Relaxed surfaces of Ti2Si2O7 (C2/m)

Miller indices refer to the conventional cell with roughly a = 6.4 Å, b = 8.3 Å, c = 4.7 Å, beta = 102.0°. A slab's termination, or an adsorbate's site, needn't be the most stable one. Unless it was free, the lattice is the bulk crystal's, which may come from another functional.

A (110) slab (28 O, 8 Si and 8 Ti atoms), relaxed in r2SCAN+rVV10:
44
Lattice="4.6201 0 0 -0.7773 5.1499 0 0 0 33.8747" pbc="T T F"
O 1.399 3.362 7.273
O 3.864 0.503 7.487
Ti 0.054 2.186 7.922
Si 2.322 4.38 8.159
O 3.415 3.412 8.932
O 1.321 4.988 9.286
O 0.63 1.954 9.812
Si 1.566 0.781 10.469
Ti 3.966 3.112 10.913
O 2.833 1.418 11.253
O -0.122 4.945 11.397
O 0.386 2.19 12.441
O 2.552 3.847 12.414
Ti 3.852 0.564 12.841
Si 1.622 2.819 13.28
O 2.574 1.7 13.984
O 0.914 3.693 14.417
O -0.043 0.474 14.811
Si 0.138 4.527 15.544
Ti 3.314 1.618 15.953
O 2.135 0.018 16.407
O 3.838 3.459 16.371
O 4.38 0.706 17.467
O 1.9 2.415 17.503
Ti 2.423 4.257 17.921
Si 0.98 1.347 18.33
O 1.939 0.25 19.064
O 0.204 2.182 19.457
O 3.164 4.175 19.89
Si 4.116 3.055 20.594
Ti 2.664 0.161 21.033
O 0.732 3.684 21.433
O 3.186 2.027 21.46
O 1.24 0.929 22.477
O 2.905 4.456 22.621
Ti 1.772 2.763 22.961
Si -0.448 5.093 23.405
O 0.488 3.92 24.062
O 4.417 0.887 24.588
O 2.324 2.462 24.943
Si 3.416 1.494 25.715
Ti 1.064 3.688 25.952
O 2.652 0.221 26.387
O -0.281 2.512 26.601

A (31-1) slab (84 O, 24 Si and 24 Ti atoms), relaxed in r2SCAN+rVV10:
132
Lattice="6.4256 0 0 1.4858 18.5458 0 0 0 28.2622" pbc="T T F"
Si 2.688 7.028 7.525
Si 6.644 16.301 7.525
O 2.546 5.427 7.898
O 6.502 14.7 7.898
O 2.689 1.939 8.904
O 6.644 11.212 8.904
O 4.512 3.596 8.966
Ti 2.588 4.013 9.048
O 2.742 7.807 8.983
O 2.042 12.869 8.966
Ti 6.543 13.286 9.048
O 6.698 17.08 8.983
O 6.382 1.448 9.06
O 3.912 10.721 9.06
O 5.646 8.753 9.514
O 3.176 18.026 9.514
Si 1.455 1.076 9.593
Ti 4.723 1.993 9.603
Si 5.411 10.349 9.593
Ti 2.253 11.266 9.603
O 0.981 4.011 9.793
O 4.936 13.284 9.793
Si 2.359 8.004 10.554
Si 6.315 17.277 10.554
O 4.378 0.302 10.801
O 3.023 4.715 10.827
Ti 5.572 7.448 10.844
O 1.908 9.575 10.801
O 6.979 13.988 10.827
Ti 3.102 16.721 10.844
O 1.146 6.974 10.879
O 5.102 16.247 10.879
O 5.548 5.43 10.986
O 3.078 14.703 10.985
O 1.602 1.527 11.143
O 5.558 10.8 11.143
O 4.719 2.766 11.403
Ti 1.062 5.002 11.428
O 2.25 12.039 11.404
Ti 5.017 14.275 11.428
Si 4.443 4.395 11.533
O 3.649 7.68 11.496
Si 1.973 13.668 11.533
O 7.604 16.953 11.496
Ti 4.303 1.099 12.714
Si 1.168 1.844 12.653
Ti 1.834 10.372 12.714
Si 5.124 11.117 12.653
O 0.826 3.427 12.842
O 5.742 7.823 12.809
O 4.782 12.7 12.842
O 3.272 17.096 12.809
O 6.324 0.883 12.982
O 3.854 10.155 12.982
O 4.323 4.73 13.091
O 1.853 14.003 13.091
O 1.873 8.427 13.291
O 5.829 17.7 13.291
O 1.003 5.844 13.4
O 4.959 15.117 13.4
O 2.526 1.467 13.488
Ti 3.863 8.164 13.535
O 6.482 10.74 13.488
Ti 7.819 17.437 13.535
Si 0.665 7.413 13.633
Si 4.62 16.686 13.633
Si 3.962 4.994 14.629
Si 1.492 14.267 14.629
Ti 0.763 4.243 14.727
Ti 4.719 13.516 14.727
O 4.57 1.667 14.775
O 2.1 10.94 14.775
O 3.623 6.563 14.862
O 7.579 15.836 14.862
O 2.753 3.98 14.972
O 6.709 13.253 14.972
O 6.73 7.677 15.171
O 4.259 16.95 15.171
O 0.772 2.252 15.28
O 4.728 11.524 15.28
O 3.8 8.98 15.42
O 7.756 18.253 15.42
Ti 2.793 2.035 15.548
O 5.31 4.584 15.454
Ti 6.749 11.308 15.548
O 2.84 13.857 15.454
Si 5.928 1.29 15.609
Si 3.458 10.563 15.609
Si 6.609 8.012 16.73
Si 4.14 17.285 16.73
O 0.978 4.727 16.766
Ti 3.565 7.405 16.834
O 4.934 14 16.766
Ti 7.521 16.678 16.834
O 2.377 0.368 16.859
O 6.333 9.641 16.859
O 5.494 1.607 17.119
O 3.025 10.88 17.119
O 5.504 6.977 17.277
O 3.034 16.25 17.277
Ti 5.48 4.959 17.418
O 3.481 5.433 17.383
O 1.603 7.692 17.435
Ti 3.01 14.232 17.418
O 7.436 14.706 17.383
O 5.559 16.965 17.435
O 2.718 2.832 17.461
O 6.674 12.105 17.461
Si 2.268 4.403 17.708
Si 6.223 13.676 17.709
O 3.646 8.396 18.469
O 7.602 17.669 18.469
Ti 2.374 1.141 18.66
Si 5.641 2.058 18.669
O 5.406 3.654 18.748
Ti 6.33 10.414 18.66
Si 3.172 11.331 18.669
O 2.936 12.927 18.748
O 0.715 1.686 19.202
Ti 2.039 8.394 19.214
O 4.67 10.959 19.202
Ti 5.995 17.667 19.214
O 1.884 4.6 19.279
O 6.54 8.811 19.296
O 5.84 13.873 19.279
O 4.07 18.084 19.296
O 4.408 1.195 19.358
O 1.938 10.468 19.358
O 2.081 6.98 20.365
O 6.036 16.253 20.365
Si 1.939 5.379 20.737
Si 5.894 14.652 20.737

A (111) slab (56 O, 16 Si and 16 Ti atoms), relaxed in r2SCAN+rVV10 with the first 40 atoms held:
88
Lattice="7.4601 0 0 -1.0972 10.573 0 0 0 27.7017" pbc="T T F"
O 6.852 1.806 11.642
O 6.304 7.093 11.642
Ti 0.957 3.395 11.692
Ti 0.408 8.681 11.692
Si 4.113 3.772 11.903
Si 3.565 9.058 11.903
O 2.659 4.508 11.973
O 2.111 9.795 11.973
O 5.24 4.829 12.323
O 4.692 10.116 12.323
Si 6.916 0.6 12.743
O 0.361 5.15 12.673
Si 6.367 5.887 12.743
O -0.188 10.437 12.673
Ti 2.612 0.978 12.954
O 4.177 2.566 13.005
Ti 2.063 6.264 12.954
O 3.628 7.853 13.005
O 1.218 2.411 13.461
O 0.67 7.698 13.461
O 6.468 1.047 14.241
O 5.919 6.333 14.241
O 3.51 0.892 14.697
Ti 5.074 2.48 14.748
O 2.961 6.178 14.697
Ti 4.526 7.767 14.748
Si 0.771 2.858 14.958
O 6.777 3.594 15.029
Si 0.222 8.144 14.958
O 6.228 8.881 15.029
O 1.897 3.915 15.379
O 1.349 9.202 15.379
O 4.478 4.236 15.729
O 3.93 9.523 15.729
Si 3.024 4.973 15.799
Si 2.476 10.259 15.799
Ti 6.73 0.064 16.01
Ti 6.181 5.35 16.01
O 0.834 1.652 16.06
O 0.285 6.939 16.06
O 5.903 3.707 8.252
O 5.355 8.994 8.252
O 2.584 2.73 8.539
O 2.036 8.016 8.539
Ti 3.757 4.138 8.824
Ti 3.209 9.424 8.824
O 0.566 1.008 8.92
O 0.017 6.294 8.92
O 3.045 0.185 8.996
O 2.497 5.471 8.996
Si 6.559 4.928 9.12
Si 6.011 10.214 9.121
Si 2.149 1.435 9.396
Si 1.6 6.721 9.395
O 5.702 0.429 9.464
O 5.154 5.715 9.464
Ti 6.183 2.262 9.779
Ti 5.634 7.549 9.779
O -0.103 3.971 10.182
O -0.652 9.257 10.182
O 4.518 3.176 10.442
O 3.97 8.462 10.442
O 2.109 1.796 10.997
O 1.56 7.082 10.997
O 5.578 1.662 16.704
O 5.029 6.949 16.704
O 3.168 0.283 17.26
O 2.619 5.569 17.26
O -0.219 4.774 17.52
O -0.768 10.06 17.519
Ti 1.504 1.196 17.923
Ti 0.955 6.483 17.923
O 1.984 3.03 18.238
O 1.435 8.316 18.238
Si 5.537 2.023 18.306
Si 4.989 7.31 18.306
Si 0.578 3.817 18.581
Si 0.03 9.104 18.581
O 4.641 3.274 18.705
O 4.092 8.56 18.706
O 7.12 2.45 18.782
O 6.572 7.737 18.782
Ti 3.38 4.607 18.878
Ti 2.832 9.894 18.878
O 5.102 0.729 19.163
O 4.553 6.015 19.162
O 1.234 5.037 19.45
O 0.686 10.324 19.449

A (20-1) slab (56 O, 16 Si and 16 Ti atoms), relaxed in r2SCAN+rVV10:
88
Lattice="6.4256 0 0 2.3853 12.9882 0 0 0 26.2513" pbc="T T F"
O 4.639 2.6 7.66
O 5.024 5.977 8.044
O 7.845 10.453 8.224
O 6.402 0.118 8.339
O 1.316 6.532 8.322
O 6.096 12.454 8.299
O 2.036 1.791 8.57
O 6.707 3.968 8.631
Si 6.445 5.579 8.723
O 3.297 8.253 8.681
Si 7.596 11.989 8.718
Ti 6.158 2.205 8.756
Si 3.429 2.625 8.785
Ti 3.327 6.154 8.807
Ti 7.734 8.693 8.848
Si 4.506 9.368 8.798
Ti 4.367 12.722 8.915
O 3.108 4.128 9.405
O 5.816 8.72 9.547
O 4.045 10.755 9.587
O 4.508 1.864 9.82
O 6.273 5.922 10.31
O 7.717 11.981 10.337
O 6.667 1.967 10.741
O 3.138 6.361 10.807
O 7.904 8.415 10.856
O 4.249 12.891 10.935
O 4.037 8.872 11.419
Si 1.543 1.386 11.531
O 2.812 2.375 11.505
Ti 2.833 4.386 11.46
Si 2.838 7.802 11.517
Ti 6 8.483 11.637
Ti 3.934 10.904 11.625
O 4.864 4.083 11.664
Si 6.001 5.24 11.745
Ti 4.825 1.998 11.757
O 5.978 10.582 11.769
Si 7.223 11.623 11.821
O 0.979 4.599 12.272
O 4.45 0.057 12.531
O 2.133 10.984 12.518
O 5.575 6.577 12.581
O 1.133 1.36 13.089
O 2.66 7.633 13.096
O 3.026 4.318 13.573
O 4.686 2.215 13.732
O 5.958 8.696 13.653
O 4.175 10.736 13.792
Si 4.31 3.673 14.356
Ti 1.187 4.369 14.381
O 5.577 4.686 14.388
Si 5.538 10.079 14.407
Ti 4.343 0.255 14.548
O 6.737 11.172 14.494
Ti 5.578 6.763 14.571
Si 1.041 1.068 14.676
O 7.548 6.42 14.665
Si 2.355 7.457 14.653
Ti 2.358 10.882 14.657
O 8.716 12.917 14.758
O 2.442 0.475 15.268
O 0.73 2.494 15.391
O 3.696 6.854 15.383
O 2.027 8.893 15.353
O 3.762 3.378 15.825
O 5.141 9.554 15.879
O 1.287 4.579 16.31
O 4.524 0.188 16.593
O 5.834 6.449 16.744
O 2.185 11.094 16.689
Ti 2.586 0.18 17.28
Ti 0.694 3.004 17.401
Si 3.874 3.338 17.439
Si 7.197 5.771 17.357
Ti 3.896 6.611 17.39
Ti 1.847 9.094 17.352
Si 8.216 12.562 17.397
O 0.64 0.665 17.469
Si 5.103 9.78 17.49
O 1.862 6.964 17.596
O 2.588 2.348 17.832
O 5.333 2.705 17.76
O 4.878 11.372 17.791
O 3.85 8.752 17.89
O 3.752 4.859 17.993
O 6.563 9.325 18.049
O 7.009 4.59 18.484
